Relaxed surfaces of Cu2CdSnSe4 (I-42m)

Miller indices refer to the conventional cell with roughly a = 5.8 Å, c = 11.4 Å. A slab's termination, or an adsorbate's site, needn't be the most stable one. Unless it was free, the lattice is the bulk crystal's, which may come from another functional.

A (001) slab (2 Cd, 4 Cu, 8 Se and 2 Sn atoms), relaxed in r2SCAN:
16
Lattice="5.8523 0 0 0 5.8523 0 0 0 25.8484" pbc="T T F"
Se 1.646 1.403 8.427
Cu 0 2.926 8.385
Se 4.206 4.449 8.427
Cd 0 0 10.014
Sn 2.926 2.926 10.072
Se 4.363 1.495 11.671
Se 1.489 4.357 11.671
Cu 2.926 0 12.919
Cu 0 2.926 12.929
Se 1.437 1.431 14.178
Se 4.415 4.421 14.178
Sn 0 0 15.777
Cd 2.926 2.926 15.834
Se 4.572 1.523 17.422
Se 1.28 4.329 17.422
Cu 2.926 0 17.464

A (001) slab with OH added as an adsorbate (4 Cd, 8 Cu, 1 H, 1 O, 16 Se and 4 Sn atoms), relaxed in r2SCAN with the first 18 atoms held:
34
Lattice="5.8523 5.8523 0 -5.8523 5.8523 0 0 0 25.8484" pbc="T T F"
Cu 0 2.926 7.135
Cu 0 8.778 7.135
Se -1.646 4.449 7.177
Se 4.206 4.449 7.177
Se -4.206 7.255 7.177
Se 1.646 7.255 7.177
Cd 0 0 8.764
Sn -2.926 2.926 8.822
Sn 2.926 2.926 8.822
Cd 0 5.852 8.764
Se -1.489 1.495 10.421
Se 1.489 4.357 10.421
Se -1.489 7.347 10.421
Se 1.489 10.21 10.421
Cu 0 2.926 11.679
Cu -2.926 5.852 11.669
Cu 2.926 5.852 11.669
Cu 0 8.778 11.679
Se -1.438 4.43 12.893
Se -4.426 7.267 12.89
Se 1.422 7.264 12.864
Se 4.468 4.477 13.014
Sn -0.004 5.874 14.511
Cd 2.92 8.764 14.498
Cd 2.907 2.914 14.611
Sn -5.726 5.965 14.767
O -4.333 7.12 16.023
Se 1.122 4.273 16.121
Cu 2.704 5.817 16.235
Se -1.234 7.325 16.16
Se 4.32 7.332 16.222
Se 1.299 9.949 16.175
Cu -2.915 5.737 16.283
H 1.085 1.537 16.843

A (001) slab with OH added as an adsorbate (4 Cd, 8 Cu, 1 H, 1 O, 16 Se and 4 Sn atoms), relaxed in r2SCAN with the first 18 atoms held:
34
Lattice="5.8523 5.8523 0 -5.8523 5.8523 0 0 0 25.8484" pbc="T T F"
Cu 0 2.926 7.135
Cu 0 8.778 7.135
Se -1.646 4.449 7.177
Se 4.206 4.449 7.177
Se -4.206 7.255 7.177
Se 1.646 7.255 7.177
Cd 0 0 8.764
Sn -2.926 2.926 8.822
Sn 2.926 2.926 8.822
Cd 0 5.852 8.764
Se -1.489 1.495 10.421
Se 1.489 4.357 10.421
Se -1.489 7.347 10.421
Se 1.489 10.21 10.421
Cu 0 2.926 11.679
Cu -2.926 5.852 11.669
Cu 2.926 5.852 11.669
Cu 0 8.778 11.679
Se 4.439 4.457 12.907
Se -4.377 7.319 12.872
Se -1.522 4.336 12.979
Se 1.426 7.266 12.952
Sn 0.022 0.075 14.484
Sn -0.02 5.769 14.493
Cd -2.887 8.798 14.549
Cd 2.733 8.654 14.878
Se -1.126 1.562 16.147
Se 1.35 4.316 16.136
Se -1.312 7.318 16.111
Cu -3.013 5.875 16.21
Se 1.14 10.284 16.203
Cu 2.85 6.035 16.431
O 1.909 7.587 16.947
H 0.992 7.427 17.197

A (001) slab with O2H added as an adsorbate (4 Cd, 8 Cu, 1 H, 2 O, 16 Se and 4 Sn atoms), relaxed in r2SCAN with the first 18 atoms held:
35
Lattice="5.8523 5.8523 0 -5.8523 5.8523 0 0 0 25.8484" pbc="T T F"
Cu 0 2.926 7.135
Cu 0 8.778 7.135
Se -1.646 4.449 7.177
Se 4.206 4.449 7.177
Se -4.206 7.255 7.177
Se 1.646 7.255 7.177
Cd 0 0 8.764
Sn -2.926 2.926 8.822
Sn 2.926 2.926 8.822
Cd 0 5.852 8.764
Se -1.489 1.495 10.421
Se 1.489 4.357 10.421
Se -1.489 7.347 10.421
Se 1.489 10.21 10.421
Cu 0 2.926 11.679
Cu -2.926 5.852 11.669
Cu 2.926 5.852 11.669
Cu 0 8.778 11.679
Se -1.45 4.414 12.932
Se 4.428 4.433 12.925
Se -4.4 7.293 12.925
Se 1.423 7.27 12.929
Sn -5.813 5.847 14.526
Sn -0.028 5.855 14.541
Cd 2.913 2.956 14.588
Cd 2.895 8.785 14.591
Se -1.287 1.517 16.137
Se -1.321 7.375 16.137
Se 1.263 4.335 16.175
Cu 2.918 5.846 16.196
Se 1.271 10.179 16.169
Cu -2.72 5.6 16.687
O -1.812 4.825 18.117
H -1.701 2.974 18.335
O -2.358 3.635 18.614

A (001) slab with O2H added as an adsorbate (4 Cd, 8 Cu, 1 H, 2 O, 16 Se and 4 Sn atoms), relaxed in r2SCAN with the first 18 atoms held:
35
Lattice="5.8523 5.8523 0 -5.8523 5.8523 0 0 0 25.8484" pbc="T T F"
Cu 0 2.926 7.135
Cu 0 8.778 7.135
Se -1.646 4.449 7.177
Se 4.206 4.449 7.177
Se -4.206 7.255 7.177
Se 1.646 7.255 7.177
Cd 0 0 8.764
Sn -2.926 2.926 8.822
Sn 2.926 2.926 8.822
Cd 0 5.852 8.764
Se -1.489 1.495 10.421
Se 1.489 4.357 10.421
Se -1.489 7.347 10.421
Se 1.489 10.21 10.421
Cu 0 2.926 11.679
Cu -2.926 5.852 11.669
Cu 2.926 5.852 11.669
Cu 0 8.778 11.679
Se -1.451 4.413 12.922
Se 4.422 4.426 12.932
Se -4.403 7.292 12.936
Se 1.428 7.274 12.92
Sn -5.832 5.848 14.538
Sn -0.011 5.836 14.524
Cd 2.931 2.939 14.617
Cd 2.949 8.74 14.582
Se -1.253 7.378 16.136
Se 1.344 10.196 16.132
Se -1.282 1.493 16.182
Se 1.252 4.323 16.17
Cu 2.91 5.835 16.201
Cu -3.15 6.146 16.652
O -3.953 7.063 18.062
O -3.334 8.263 18.473
H -2.86 7.988 19.271

A (001) slab (4 Cd, 8 Cu, 16 Se and 4 Sn atoms), relaxed in r2SCAN with the first 18 atoms held:
32
Lattice="5.8523 5.8523 0 -5.8523 5.8523 0 0 0 25.8484" pbc="T T F"
Cu 0 2.926 7.135
Cu 0 8.778 7.135
Se -1.646 4.449 7.177
Se 4.206 4.449 7.177
Se -4.206 7.255 7.177
Se 1.646 7.255 7.177
Cd 0 0 8.764
Sn -2.926 2.926 8.822
Sn 2.926 2.926 8.822
Cd 0 5.852 8.764
Se -1.489 1.495 10.421
Se 1.489 4.357 10.421
Se -1.489 7.347 10.421
Se 1.489 10.21 10.421
Cu 0 2.926 11.679
Cu -2.926 5.852 11.669
Cu 2.926 5.852 11.669
Cu 0 8.778 11.679
Se -1.437 4.424 12.934
Se 4.412 4.418 12.936
Se -4.417 7.283 12.936
Se 1.438 7.289 12.935
Sn 0.002 5.853 14.535
Sn 5.847 5.853 14.536
Cd -2.932 2.939 14.589
Cd -2.929 8.773 14.595
Se -1.285 1.526 16.177
Se 1.279 4.329 16.18
Cu -2.93 5.866 16.245
Cu 2.921 5.856 16.222
Se -1.278 7.377 16.186
Se 1.284 10.189 16.184
